Relaxed structures: Fm-3m Cu(110) on I-42m Cu2ZnSiTe4(110)

6 cells of Cu(110) on 1 of Cu2ZnSiTe4(110), with [1-10] along [1-11]; the film is strained by −3.7% and −4.2% in the plane and +4.2% along its normal. The learned potential PET-MAD placed the film on the substrate, for up to three pairs of terminations. DFT then relaxed up to 6 Å on each side of the interface, with the rest of the substrate held and the rest of the film rigid, and the same atoms of each slab alone.

The interface (Cu72Si6Te24Zn6), relaxed in r2SCAN+rVV10:
108
Lattice="7.2658 0 0 -2.39 6.8615 0 0 0 51.2" pbc="T T F"
Te 6.455 0.955 6.761
Cu 4.232 0.491 7.538
Te 5.097 4.313 8.691
Si 4.808 6.844 8.891
Te 2.399 0.799 9.092
Zn 2.889 3.329 9.557
Te 6.083 0.899 11.026
Cu 5.925 3.469 10.962
Cu 3.716 0.01 11.134
Te 1.147 4.329 11.206
Zn 0 0 13.205
Te 2.51 0.881 13.205
Si 2.438 3.431 13.205
Te 4.87 4.201 13.205
Te 1.186 4.321 15.242
Cu 3.633 0 15.309
Cu -1.195 3.431 15.309
Te 6.014 0.89 15.377
Si 0 0 17.414
Te 2.432 0.77 17.414
Zn 2.438 3.431 17.414
Te 4.948 4.312 17.414
Cu 3.633 0 19.518
Te 6.014 0.89 19.45
Cu -1.195 3.431 19.518
Te 1.186 4.321 19.586
Zn 0 0 21.622
Te 2.51 0.881 21.622
Si 2.438 3.431 21.622
Te 4.87 4.201 21.622
Cu 3.633 0 23.727
Cu -1.195 3.431 23.727
Te 1.186 4.321 23.659
Te 6.014 0.89 23.794
Si 0 0 25.831
Te 2.432 0.77 25.831
Zn 2.438 3.431 25.831
Te 4.948 4.312 25.831
Te 5.989 0.856 27.891
Cu -1.158 3.406 27.922
Te 1.188 4.384 27.863
Cu 3.541 0.08 28.004
Si 2.53 3.528 29.849
Te 2.302 1.03 30.073
Te 4.99 4.162 30.133
Zn 6.894 0.104 30.346
Te 1.188 5.137 31.339
Cu 5.944 2.026 31.551
Cu 4.865 0.186 32.664
Cu 2.414 0.455 32.688
Cu -0.012 0.303 32.771
Cu 4.832 3.748 32.816
Cu -0.016 3.6 32.938
Cu 2.434 3.56 32.914
Cu 3.66 1.924 34.132
Cu 6.027 1.917 34.117
Cu 1.227 5.449 34.109
Cu 3.653 5.413 34.122
Cu -1.192 5.482 34.075
Cu 1.204 1.911 34.208
Cu 2.418 0.234 35.445
Cu -0.003 3.694 35.433
Cu 2.436 3.678 35.441
Cu 4.86 3.696 35.386
Cu -0.019 0.228 35.466
Cu 4.838 0.236 35.451
Cu 3.636 1.967 36.75
Cu 6.051 1.969 36.737
Cu 1.223 5.38 36.74
Cu 1.21 1.966 36.757
Cu -1.199 5.381 36.762
Cu 3.647 5.381 36.761
Cu -0.012 0.249 38.069
Cu 2.416 0.244 38.061
Cu 4.834 0.241 38.065
Cu 0.005 3.67 38.075
Cu 2.423 3.676 38.077
Cu 4.849 3.667 38.057
Cu 1.209 1.958 39.399
Cu 3.631 1.958 39.399
Cu 6.053 1.958 39.399
Cu -1.197 5.389 39.399
Cu 1.225 5.389 39.399
Cu 3.647 5.389 39.399
Cu -0.009 0.243 40.69
Cu 2.412 0.243 40.69
Cu 4.834 0.243 40.69
Cu 0.006 3.674 40.69
Cu 2.428 3.674 40.69
Cu 4.85 3.674 40.69
Cu 1.212 1.958 41.98
Cu 3.634 1.958 41.98
Cu 6.056 1.958 41.98
Cu -1.194 5.389 41.98
Cu 1.228 5.389 41.98
Cu 3.65 5.389 41.98
Cu -0.007 0.242 43.307
Cu 2.414 0.242 43.307
Cu 4.836 0.242 43.307
Cu 0.009 3.673 43.307
Cu 2.431 3.673 43.307
Cu 4.852 3.673 43.307
Cu 1.212 1.957 44.531
Cu 3.634 1.957 44.531
Cu 6.056 1.957 44.531
Cu -1.194 5.388 44.531
Cu 1.228 5.388 44.531
Cu 3.65 5.388 44.531

The strained slab of Fm-3m Cu(110) alone (Cu60), relaxed in r2SCAN+rVV10:
60
Lattice="7.2658 0 0 -2.39 6.8615 0 0 0 25.6" pbc="T T F"
Cu -0.026 0.242 6.947
Cu 2.396 0.242 6.947
Cu 4.818 0.242 6.947
Cu -0.01 3.672 6.947
Cu 2.412 3.672 6.947
Cu 4.834 3.672 6.947
Cu 1.193 1.957 8.177
Cu 3.615 1.957 8.177
Cu 6.037 1.957 8.177
Cu -1.213 5.388 8.177
Cu 1.209 5.388 8.177
Cu 3.631 5.388 8.177
Cu -0.026 0.242 9.502
Cu 2.396 0.242 9.502
Cu 4.817 0.242 9.502
Cu -0.01 3.672 9.502
Cu 2.412 3.672 9.502
Cu 4.833 3.672 9.502
Cu 1.192 1.957 10.8
Cu 3.614 1.957 10.8
Cu 6.036 1.957 10.8
Cu -1.214 5.388 10.8
Cu 1.208 5.388 10.8
Cu 3.63 5.388 10.8
Cu -0.027 0.242 12.133
Cu 2.395 0.242 12.133
Cu 4.817 0.242 12.133
Cu -0.011 3.672 12.133
Cu 2.411 3.672 12.133
Cu 4.833 3.672 12.133
Cu 1.192 1.957 13.448
Cu 3.614 1.957 13.448
Cu 6.036 1.957 13.448
Cu -1.214 5.388 13.448
Cu 1.208 5.388 13.448
Cu 3.63 5.388 13.448
Cu -0.027 0.242 14.739
Cu 2.395 0.242 14.739
Cu 4.817 0.242 14.739
Cu -0.011 3.673 14.739
Cu 2.411 3.673 14.739
Cu 4.833 3.673 14.739
Cu 1.195 1.957 16.029
Cu 3.617 1.957 16.029
Cu 6.039 1.957 16.029
Cu -1.211 5.388 16.029
Cu 1.211 5.388 16.029
Cu 3.633 5.388 16.029
Cu -0.024 0.241 17.356
Cu 2.397 0.241 17.356
Cu 4.819 0.241 17.356
Cu -0.009 3.671 17.356
Cu 2.413 3.671 17.356
Cu 4.835 3.671 17.356
Cu 1.195 1.956 18.58
Cu 3.617 1.956 18.58
Cu 6.039 1.956 18.58
Cu -1.211 5.387 18.58
Cu 1.211 5.387 18.58
Cu 3.633 5.387 18.58
